Relaxed crystal structures

Zn3Al2Te6 (C2), relaxed in r2SCAN:
{"group": "C2", "cell": {"a": 6.041, "b": 17.979, "c": 6.103, "beta": 90.13}, "sites": [["Al", "2a", 0, 0, 0], ["Al", "2a", 0, 0.6671, 0], ["Zn", "2b", 0, 0.1644, 0.5], ["Zn", "2a", 0, 0.3428, 0], ["Zn", "2b", 0, 0.8428, 0.5], ["Te", "4c", 0.2637, 0.0806, 0.2579], ["Te", "4c", 0.25, 0.2533, 0.7477], ["Te", "4c", 0.2376, 0.4263, 0.2635]]}
